Relaxed structures from a DFT study of the reaction PH3(g) + H* → PH2* + H2(g) (exchange with a surface group; the two bonds swap partners) at a surface Si atom on H-covered Si(001)-2×1, strained by +3.0% in its plane

They can include metastable forms and reference structures, such as a clean host or a free molecule. Learned potentials proposed many of the starting structures, and made any amorphous part.

A slab (H51PSi112), relaxed in r2SCAN+rVV10 with the first 64 atoms held:
164
Lattice="15.836 0 0 0 15.836 0 0 0 25" pbc="T T F"
H 1.98 0.826 6
H 5.939 0.826 6
H 9.898 0.826 6
H 13.857 0.826 6
H 1.98 3.134 6
H 5.939 3.134 6
H 9.898 3.134 6
H 13.857 3.134 6
H 1.98 4.785 6
H 5.939 4.785 6
H 9.898 4.785 6
H 13.857 4.785 6
H 1.98 7.093 6
H 5.939 7.093 6
H 9.898 7.093 6
H 13.857 7.093 6
H 1.98 8.743 6
H 5.939 8.743 6
H 9.898 8.743 6
H 13.857 8.743 6
H 1.98 11.052 6
H 5.939 11.052 6
H 9.898 11.052 6
H 13.857 11.052 6
H 1.98 12.703 6
H 5.939 12.703 6
H 9.898 12.703 6
H 13.857 12.703 6
H 1.98 15.011 6
H 5.939 15.011 6
H 9.898 15.011 6
H 13.857 15.011 6
Si 1.98 1.98 6.942
Si 5.939 1.98 6.942
Si 9.898 1.98 6.942
Si 13.857 1.98 6.942
Si 1.98 5.939 6.942
Si 5.939 5.939 6.942
Si 9.898 5.939 6.942
Si 13.857 5.939 6.942
Si 1.98 9.898 6.942
Si 5.939 9.898 6.942
Si 9.898 9.898 6.942
Si 13.857 9.898 6.942
Si 1.98 13.857 6.942
Si 5.939 13.857 6.942
Si 9.898 13.857 6.942
Si 13.857 13.857 6.942
Si 0 1.98 8.273
Si 3.959 1.98 8.273
Si 7.918 1.98 8.273
Si 11.877 1.98 8.273
Si 0 5.939 8.273
Si 3.959 5.939 8.273
Si 7.918 5.939 8.273
Si 11.877 5.939 8.273
Si 0 9.898 8.273
Si 3.959 9.898 8.273
Si 7.918 9.898 8.273
Si 11.877 9.898 8.273
Si 0 13.857 8.273
Si 3.959 13.857 8.273
Si 7.918 13.857 8.273
Si 11.877 13.857 8.273
Si 3.992 0 9.6
Si 7.885 0 9.6
Si 11.91 0 9.599
Si 15.803 0 9.599
Si 3.993 3.96 9.602
Si 7.884 3.96 9.602
Si 11.908 3.959 9.6
Si 15.805 3.959 9.6
Si 3.993 7.918 9.602
Si 7.884 7.918 9.602
Si 11.908 7.918 9.6
Si 15.805 7.918 9.6
Si 3.993 11.877 9.601
Si 7.884 11.877 9.601
Si 11.909 11.878 9.599
Si 15.804 11.878 9.599
Si 1.979 0 10.834
Si 9.897 0 10.834
Si 1.981 3.961 10.836
Si 9.896 3.96 10.836
Si 1.981 7.915 10.837
Si 9.896 7.915 10.837
Si 1.98 11.877 10.833
Si 9.897 11.877 10.834
Si 5.938 0.001 11.023
Si 13.856 -0.001 11.018
Si 5.938 3.964 11.027
Si 13.856 3.957 11.016
Si 5.938 7.914 11.026
Si 13.856 7.918 11.017
Si 5.938 11.876 11.024
Si 13.856 11.88 11.016
Si 1.979 1.979 12.111
Si 9.898 1.979 12.111
Si 1.985 5.937 12.119
Si 9.892 5.937 12.119
Si 1.979 9.898 12.11
Si 9.898 9.898 12.111
Si 1.979 13.856 12.112
Si 9.897 13.856 12.112
Si 5.938 1.981 12.401
Si 13.856 1.978 12.394
Si 5.938 5.941 12.417
Si 13.856 5.936 12.391
Si 5.938 9.895 12.403
Si 13.856 9.901 12.39
Si 5.938 13.856 12.401
Si 13.856 13.857 12.397
Si 0.127 1.978 13.591
Si 3.827 1.98 13.594
Si 8.05 1.979 13.594
Si 11.75 1.978 13.591
Si 0.124 5.936 13.587
Si 3.829 5.94 13.616
Si 8.047 5.939 13.616
Si 11.753 5.936 13.587
Si 0.124 9.901 13.586
Si 3.825 9.898 13.597
Si 8.051 9.898 13.597
Si 11.753 9.902 13.587
Si 0.128 13.857 13.593
Si 3.828 13.857 13.596
Si 8.049 13.857 13.596
Si 11.748 13.857 13.593
Si 0.765 0 14.769
Si 3.188 0.001 14.77
Si 8.689 0 14.77
Si 11.111 0 14.768
Si 0.759 3.957 14.766
Si 3.18 3.954 14.774
Si 8.697 3.954 14.773
Si 11.118 3.958 14.766
Si 0.747 7.92 14.758
Si 3.163 7.924 14.768
Si 8.713 7.923 14.768
Si 11.13 7.919 14.758
Si 0.763 11.877 14.768
Si 3.186 11.877 14.771
Si 8.691 11.878 14.771
Si 11.113 11.877 14.768
H 0.271 0.001 16.178
H 3.679 0.001 16.181
H 8.197 0.001 16.18
H 11.605 0.001 16.178
H 3.658 3.93 16.188
H 8.22 3.93 16.188
H 0.262 3.957 16.175
H 11.613 3.957 16.175
H 0.256 7.921 16.169
H 8.268 7.947 16.194
H 11.62 7.92 16.169
H 3.608 7.95 16.193
H 0.268 11.874 16.177
H 3.677 11.876 16.182
H 8.2 11.876 16.182
H 11.607 11.876 16.178
P 5.934 6.31 16.841
H 5.935 7.635 17.345
H 4.899 5.879 17.711
H 6.979 5.881 17.699

A slab (H51PSi112), relaxed in r2SCAN+rVV10 with the first 64 atoms held:
164
Lattice="15.836 0 0 0 15.836 0 0 0 25" pbc="T T F"
H 1.98 0.826 6
H 5.939 0.826 6
H 9.898 0.826 6
H 13.857 0.826 6
H 1.98 3.134 6
H 5.939 3.134 6
H 9.898 3.134 6
H 13.857 3.134 6
H 1.98 4.785 6
H 5.939 4.785 6
H 9.898 4.785 6
H 13.857 4.785 6
H 1.98 7.093 6
H 5.939 7.093 6
H 9.898 7.093 6
H 13.857 7.093 6
H 1.98 8.743 6
H 5.939 8.743 6
H 9.898 8.743 6
H 13.857 8.743 6
H 1.98 11.052 6
H 5.939 11.052 6
H 9.898 11.052 6
H 13.857 11.052 6
H 1.98 12.703 6
H 5.939 12.703 6
H 9.898 12.703 6
H 13.857 12.703 6
H 1.98 15.011 6
H 5.939 15.011 6
H 9.898 15.011 6
H 13.857 15.011 6
Si 1.98 1.98 6.942
Si 5.939 1.98 6.942
Si 9.898 1.98 6.942
Si 13.857 1.98 6.942
Si 1.98 5.939 6.942
Si 5.939 5.939 6.942
Si 9.898 5.939 6.942
Si 13.857 5.939 6.942
Si 1.98 9.898 6.942
Si 5.939 9.898 6.942
Si 9.898 9.898 6.942
Si 13.857 9.898 6.942
Si 1.98 13.857 6.942
Si 5.939 13.857 6.942
Si 9.898 13.857 6.942
Si 13.857 13.857 6.942
Si 0 1.98 8.273
Si 3.959 1.98 8.273
Si 7.918 1.98 8.273
Si 11.877 1.98 8.273
Si 0 5.939 8.273
Si 3.959 5.939 8.273
Si 7.918 5.939 8.273
Si 11.877 5.939 8.273
Si 0 9.898 8.273
Si 3.959 9.898 8.273
Si 7.918 9.898 8.273
Si 11.877 9.898 8.273
Si 0 13.857 8.273
Si 3.959 13.857 8.273
Si 7.918 13.857 8.273
Si 11.877 13.857 8.273
Si 3.992 0 9.601
Si 7.884 0 9.601
Si 11.909 -0.001 9.6
Si 15.803 0 9.599
Si 3.992 3.959 9.601
Si 7.885 3.959 9.601
Si 11.909 3.959 9.6
Si 15.804 3.959 9.6
Si 3.993 7.918 9.601
Si 7.884 7.918 9.601
Si 11.909 7.918 9.6
Si 15.804 7.918 9.6
Si 3.992 11.877 9.601
Si 7.885 11.877 9.6
Si 11.91 11.877 9.6
Si 15.803 11.877 9.6
Si 1.98 -0.001 10.834
Si 9.897 0 10.834
Si 1.98 3.959 10.835
Si 9.897 3.959 10.836
Si 1.98 7.918 10.835
Si 9.897 7.918 10.835
Si 1.98 11.877 10.834
Si 9.897 11.877 10.834
Si 5.938 0.001 11.023
Si 5.938 3.96 11.024
Si 13.857 3.959 11.019
Si 5.938 7.916 11.025
Si 13.856 7.919 11.018
Si 5.938 11.877 11.022
Si 13.856 11.877 11.02
Si 13.856 15.834 11.018
Si 1.979 1.978 12.112
Si 9.898 1.979 12.112
Si 1.98 5.939 12.114
Si 9.897 5.939 12.114
Si 1.979 9.898 12.111
Si 9.898 9.898 12.112
Si 1.98 13.857 12.112
Si 9.897 13.857 12.112
Si 5.939 1.98 12.403
Si 13.856 1.977 12.394
Si 5.938 5.937 12.407
Si 13.857 5.94 12.394
Si 5.939 9.897 12.401
Si 13.856 9.898 12.397
Si 5.939 13.857 12.401
Si 13.856 13.856 12.398
Si 0.127 1.976 13.59
Si 3.827 1.978 13.597
Si 8.05 1.979 13.597
Si 11.751 1.977 13.591
Si 0.126 5.94 13.591
Si 3.827 5.938 13.604
Si 8.05 5.938 13.603
Si 11.751 5.94 13.591
Si 0.129 9.898 13.593
Si 3.828 9.898 13.594
Si 8.049 9.898 13.595
Si 11.748 9.898 13.593
Si 0.129 13.856 13.594
Si 3.829 13.857 13.596
Si 8.048 13.857 13.596
Si 11.747 13.856 13.594
Si 0.766 0 14.77
Si 3.188 0 14.772
Si 8.688 0 14.772
Si 11.11 0 14.77
Si 0.756 3.958 14.763
Si 3.174 3.955 14.768
Si 8.703 3.956 14.769
Si 11.121 3.958 14.763
Si 0.764 7.919 14.768
Si 3.185 7.921 14.771
Si 8.692 7.921 14.771
Si 11.113 7.919 14.768
Si 0.767 11.877 14.769
Si 3.189 11.877 14.77
Si 8.688 11.877 14.77
Si 11.11 11.877 14.77
H 5.929 5.69 16.07
H 0.272 0.001 16.179
H 3.68 0 16.182
H 8.197 -0.001 16.182
H 11.605 0.001 16.179
H 3.645 3.943 16.186
H 8.232 3.947 16.186
H 0.264 3.957 16.174
H 11.612 3.958 16.174
H 0.27 7.918 16.178
H 3.673 7.931 16.183
H 8.204 7.929 16.183
H 11.607 7.918 16.178
H 0.273 11.876 16.179
H 3.681 11.876 16.18
H 8.196 11.876 16.181
H 11.603 11.877 16.18
P 5.926 5.275 17.43
H 4.857 6.147 17.767
H 6.92 6.222 17.795

A slab (H51PSi112), relaxed in r2SCAN+rVV10 with the first 64 atoms held:
164
Lattice="15.836 0 0 0 15.836 0 0 0 25" pbc="T T F"
H 1.98 0.826 6
H 5.939 0.826 6
H 9.898 0.826 6
H 13.857 0.826 6
H 1.98 3.134 6
H 5.939 3.134 6
H 9.898 3.134 6
H 13.857 3.134 6
H 1.98 4.785 6
H 5.939 4.785 6
H 9.898 4.785 6
H 13.857 4.785 6
H 1.98 7.093 6
H 5.939 7.093 6
H 9.898 7.093 6
H 13.857 7.093 6
H 1.98 8.743 6
H 5.939 8.743 6
H 9.898 8.743 6
H 13.857 8.743 6
H 1.98 11.052 6
H 5.939 11.052 6
H 9.898 11.052 6
H 13.857 11.052 6
H 1.98 12.703 6
H 5.939 12.703 6
H 9.898 12.703 6
H 13.857 12.703 6
H 1.98 15.011 6
H 5.939 15.011 6
H 9.898 15.011 6
H 13.857 15.011 6
Si 1.98 1.98 6.942
Si 5.939 1.98 6.942
Si 9.898 1.98 6.942
Si 13.857 1.98 6.942
Si 1.98 5.939 6.942
Si 5.939 5.939 6.942
Si 9.898 5.939 6.942
Si 13.857 5.939 6.942
Si 1.98 9.898 6.942
Si 5.939 9.898 6.942
Si 9.898 9.898 6.942
Si 13.857 9.898 6.942
Si 1.98 13.857 6.942
Si 5.939 13.857 6.942
Si 9.898 13.857 6.942
Si 13.857 13.857 6.942
Si 0 1.98 8.273
Si 3.959 1.98 8.273
Si 7.918 1.98 8.273
Si 11.877 1.98 8.273
Si 0 5.939 8.273
Si 3.959 5.939 8.273
Si 7.918 5.939 8.273
Si 11.877 5.939 8.273
Si 0 9.898 8.273
Si 3.959 9.898 8.273
Si 7.918 9.898 8.273
Si 11.877 9.898 8.273
Si 0 13.857 8.273
Si 3.959 13.857 8.273
Si 7.918 13.857 8.273
Si 11.877 13.857 8.273
Si 3.991 0 9.6
Si 7.884 0 9.599
Si 11.911 0.001 9.599
Si 15.804 0 9.6
Si 3.991 3.959 9.6
Si 7.884 3.958 9.599
Si 11.911 3.958 9.599
Si 15.803 3.959 9.6
Si 3.993 7.919 9.601
Si 7.886 7.919 9.602
Si 11.908 7.919 9.602
Si 15.802 7.919 9.601
Si 3.993 11.876 9.602
Si 7.886 11.876 9.602
Si 11.909 11.876 9.602
Si 15.802 11.876 9.602
Si 1.98 0 10.834
Si 9.898 0.002 10.83
Si 1.979 3.959 10.834
Si 9.898 3.957 10.83
Si 1.979 7.918 10.835
Si 9.897 7.922 10.84
Si 1.979 11.877 10.835
Si 9.897 11.873 10.84
Si 5.937 0.001 11.019
Si 13.857 0 11.02
Si 5.937 3.958 11.019
Si 13.857 3.959 11.02
Si 5.94 7.92 11.024
Si 13.855 7.919 11.023
Si 5.94 11.875 11.023
Si 13.855 11.875 11.024
Si 1.979 1.979 12.113
Si 9.898 1.98 12.11
Si 1.979 5.938 12.113
Si 9.898 5.935 12.106
Si 1.979 9.897 12.114
Si 9.896 9.898 12.131
Si 1.98 13.856 12.113
Si 9.899 13.86 12.106
Si 5.938 1.979 12.398
Si 13.857 1.98 12.399
Si 5.938 5.937 12.396
Si 13.856 5.937 12.397
Si 5.942 9.897 12.408
Si 13.852 9.897 12.407
Si 5.938 13.858 12.396
Si 13.857 13.857 12.398
Si 0.129 1.979 13.595
Si 3.83 1.979 13.595
Si 8.048 1.979 13.593
Si 11.747 1.98 13.593
Si 0.129 5.938 13.595
Si 3.83 5.938 13.595
Si 8.049 5.935 13.585
Si 11.746 5.937 13.588
Si 0.129 9.897 13.597
Si 3.829 9.897 13.596
Si 8.047 9.898 13.622
Si 11.745 9.897 13.618
Si 0.129 13.857 13.595
Si 3.83 13.857 13.595
Si 8.049 13.86 13.584
Si 11.747 13.858 13.589
Si 0.769 0 14.77
Si 3.191 0 14.77
Si 8.686 -0.001 14.765
Si 11.108 -0.001 14.766
Si 0.769 3.959 14.77
Si 3.19 3.959 14.769
Si 8.687 3.959 14.765
Si 11.108 3.96 14.766
Si 0.768 7.917 14.77
Si 3.19 7.917 14.77
Si 8.687 7.902 14.778
Si 11.111 7.905 14.781
Si 0.769 11.878 14.77
Si 3.191 11.878 14.77
Si 8.686 11.894 14.778
Si 11.109 11.889 14.781
H 0.277 0 16.18
H 3.683 0 16.18
H 0.277 3.958 16.18
H 3.683 3.959 16.18
H 8.193 3.962 16.175
H 11.6 3.962 16.177
H 8.166 7.848 16.177
H 0.277 7.916 16.181
H 3.682 7.916 16.181
H 11.625 7.868 16.181
H 0.277 11.878 16.181
H 3.682 11.879 16.181
H 8.168 11.948 16.177
H 11.621 11.925 16.183
H 8.193 15.831 16.175
H 11.599 15.834 16.177
P 9.651 9.857 17.823
H 8.307 9.981 18.256
H 9.908 8.726 18.642
H 10.142 10.783 18.781

A slab (H49PSi112), relaxed in r2SCAN+rVV10 with the first 64 atoms held:
162
Lattice="15.836 0 0 0 15.836 0 0 0 25" pbc="T T F"
H 1.98 0.826 6
H 5.939 0.826 6
H 9.898 0.826 6
H 13.857 0.826 6
H 1.98 3.134 6
H 5.939 3.134 6
H 9.898 3.134 6
H 13.857 3.134 6
H 1.98 4.785 6
H 5.939 4.785 6
H 9.898 4.785 6
H 13.857 4.785 6
H 1.98 7.093 6
H 5.939 7.093 6
H 9.898 7.093 6
H 13.857 7.093 6
H 1.98 8.743 6
H 5.939 8.743 6
H 9.898 8.743 6
H 13.857 8.743 6
H 1.98 11.052 6
H 5.939 11.052 6
H 9.898 11.052 6
H 13.857 11.052 6
H 1.98 12.703 6
H 5.939 12.703 6
H 9.898 12.703 6
H 13.857 12.703 6
H 1.98 15.011 6
H 5.939 15.011 6
H 9.898 15.011 6
H 13.857 15.011 6
Si 1.98 1.98 6.942
Si 5.939 1.98 6.942
Si 9.898 1.98 6.942
Si 13.857 1.98 6.942
Si 1.98 5.939 6.942
Si 5.939 5.939 6.942
Si 9.898 5.939 6.942
Si 13.857 5.939 6.942
Si 1.98 9.898 6.942
Si 5.939 9.898 6.942
Si 9.898 9.898 6.942
Si 13.857 9.898 6.942
Si 1.98 13.857 6.942
Si 5.939 13.857 6.942
Si 9.898 13.857 6.942
Si 13.857 13.857 6.942
Si 0 1.98 8.273
Si 3.959 1.98 8.273
Si 7.918 1.98 8.273
Si 11.877 1.98 8.273
Si 0 5.939 8.273
Si 3.959 5.939 8.273
Si 7.918 5.939 8.273
Si 11.877 5.939 8.273
Si 0 9.898 8.273
Si 3.959 9.898 8.273
Si 7.918 9.898 8.273
Si 11.877 9.898 8.273
Si 0 13.857 8.273
Si 3.959 13.857 8.273
Si 7.918 13.857 8.273
Si 11.877 13.857 8.273
Si 3.992 0 9.601
Si 7.885 0 9.601
Si 11.909 0.001 9.601
Si 15.802 0 9.601
Si 3.992 3.96 9.599
Si 7.886 3.958 9.601
Si 11.91 3.959 9.6
Si 15.803 3.959 9.601
Si 3.99 7.918 9.601
Si 7.884 7.917 9.601
Si 11.91 7.918 9.6
Si 15.803 7.919 9.602
Si 3.993 11.876 9.6
Si 7.886 11.877 9.602
Si 11.91 11.878 9.601
Si 15.803 11.877 9.601
Si 1.98 0 10.835
Si 9.897 0 10.836
Si 1.98 3.96 10.835
Si 9.899 3.957 10.832
Si 1.98 7.919 10.834
Si 9.898 7.918 10.833
Si 1.98 11.877 10.835
Si 9.898 11.878 10.834
Si 5.939 0 11.022
Si 13.856 0.001 11.022
Si 5.939 3.958 11.019
Si 13.856 3.96 11.023
Si 5.937 7.917 11.021
Si 13.856 7.919 11.023
Si 5.939 11.877 11.021
Si 13.856 11.878 11.022
Si 1.98 1.98 12.112
Si 9.897 1.981 12.114
Si 1.979 5.94 12.114
Si 9.899 5.938 12.108
Si 1.979 9.897 12.113
Si 9.899 9.897 12.11
Si 1.979 13.856 12.113
Si 9.898 13.857 12.114
Si 5.938 1.98 12.399
Si 13.857 1.98 12.4
Si 5.937 5.937 12.397
Si 13.854 5.939 12.401
Si 5.938 9.897 12.399
Si 13.857 9.899 12.401
Si 5.938 13.855 12.399
Si 13.855 13.857 12.4
Si 0.129 1.979 13.594
Si 3.829 1.98 13.595
Si 8.046 1.979 13.596
Si 11.746 1.981 13.597
Si 0.129 5.939 13.595
Si 3.829 5.939 13.595
Si 8.046 5.938 13.586
Si 11.746 5.94 13.596
Si 0.129 9.899 13.594
Si 3.831 9.898 13.595
Si 8.049 9.897 13.59
Si 11.744 9.9 13.596
Si 0.131 13.856 13.595
Si 3.829 13.856 13.594
Si 8.047 13.853 13.596
Si 11.746 13.855 13.596
Si 0.769 0 14.77
Si 3.191 0 14.769
Si 11.108 0 14.77
Si 0.769 3.959 14.771
Si 3.191 3.96 14.772
Si 8.685 3.962 14.766
Si 11.106 3.961 14.771
Si 0.768 7.919 14.77
Si 3.19 7.919 14.771
Si 8.676 7.916 14.773
Si 11.099 7.92 14.767
Si 0.771 11.877 14.772
Si 3.192 11.877 14.771
Si 8.683 11.875 14.772
Si 11.105 11.876 14.773
Si 8.685 15.834 14.77
H 0.278 0.001 16.181
H 3.683 -0.002 16.18
H 11.597 0.003 16.181
H 0.277 3.961 16.181
H 3.686 3.961 16.182
H 8.192 3.964 16.178
H 11.595 3.962 16.182
H 0.281 7.917 16.182
H 3.68 7.918 16.182
H 11.579 7.918 16.183
H 0.281 11.877 16.183
H 3.688 11.877 16.18
H 8.188 11.877 16.181
H 11.596 11.875 16.184
H 8.193 15.834 16.18
H 6.618 7.778 16.617
P 7.976 8.064 16.932
H 8.276 6.71 17.247
